Relaxed point defects in Ca3Sn2Se5 (I4/mmm)

Each is one defect in a periodic cell, named by the atoms that it adds and removes. Nearby atoms may have rearranged, and its site needn't be the most stable one. Unless it was free, the lattice is the bulk crystal's, which may come from another functional.

Sn in place of one Se atom (Ca27Se44Sn19, charge -1, atomic moments summing to 0.6 μB), loosely relaxed in r2SCAN+rVV10:
90
Lattice="12.608 0 0 0 12.608 0 6.304 6.304 14.9202" pbc="T T T"
Se 6.302 2.096 -0.001
Ca 4.202 4.201 0.014
Ca 8.405 4.202 0.008
Ca 12.609 4.19 0.009
Se 2.097 6.301 -0.001
Se 6.304 6.302 0.008
Se 10.511 6.304 -0.001
Ca 4.203 8.403 0.008
Ca 8.405 8.405 0.015
Ca 12.609 8.417 0.009
Se 6.305 10.51 0
Ca 4.19 12.607 0.01
Ca 8.416 12.608 0.009
Sn 2.045 2.032 2.99
Sn 10.571 2.036 2.99
Sn 6.271 2.097 2.989
Se 8.406 4.203 2.985
Se 12.568 4.206 2.986
Se 4.241 4.259 2.981
Sn 2.113 6.255 2.989
Sn 6.305 6.301 2.98
Sn 10.507 6.335 2.989
Se 4.207 8.399 2.985
Se 8.348 8.366 2.982
Se 12.629 8.419 2.988
Sn 6.347 10.495 2.991
Sn 2.043 10.562 3.003
Sn 10.577 10.56 2.99
Se 4.191 12.588 2.988
Se 8.399 12.647 2.986
Sn 12.61 12.606 2.961
Ca 4.201 4.198 5.932
Ca 8.406 4.201 5.946
Ca 12.61 4.187 5.948
Ca 4.204 8.403 5.944
Ca 8.41 8.406 5.933
Ca 4.192 12.606 5.95
Ca 8.42 12.606 5.949
Se 6.305 6.302 5.984
Se 10.516 6.3 5.993
Se 14.707 6.299 5.993
Ca 12.609 8.415 5.95
Se 6.308 10.507 5.993
Se 10.497 10.49 6.041
Se 14.729 10.486 6.033
Ca 12.608 12.608 6.049
Se 6.306 14.699 5.993
Se 10.491 14.724 6.034
Se 14.727 14.719 6.042
Se 4.199 4.211 8.895
Se 8.394 4.213 8.906
Se 12.6 4.213 8.929
Ca 6.299 6.311 8.928
Se 4.196 8.411 8.91
Se 8.397 8.41 8.895
Se 12.603 8.407 8.929
Se 4.2 12.613 8.929
Se 8.395 12.616 8.929
Ca 10.496 6.309 8.962
Ca 14.708 6.305 8.962
Ca 6.302 10.507 8.961
Ca 10.494 10.503 8.977
Ca 14.711 10.504 8.979
Se 12.602 12.614 8.982
Ca 6.298 14.719 8.962
Ca 10.494 14.722 8.979
Ca 14.713 14.722 8.979
Se 6.312 6.295 11.858
Se 10.516 6.297 11.936
Se 14.713 6.297 11.935
Sn 8.408 8.411 11.938
Sn 12.603 8.404 11.944
Sn 16.804 8.411 11.942
Se 6.31 10.502 11.935
Se 10.515 10.502 11.942
Se 14.712 10.503 11.942
Sn 8.4 12.606 11.944
Sn 16.811 12.613 11.945
Se 6.311 14.7 11.936
Se 10.514 14.701 11.943
Se 14.714 14.7 11.943
Sn 8.409 16.806 11.948
Sn 12.609 16.816 11.945
Sn 16.805 16.807 11.94
Sn 12.605 12.61 11.954
Ca 6.303 6.305 14.791
Se 8.421 8.421 14.855
Se 16.793 8.423 14.872
Se 8.424 16.791 14.872
Se 16.794 16.794 14.856
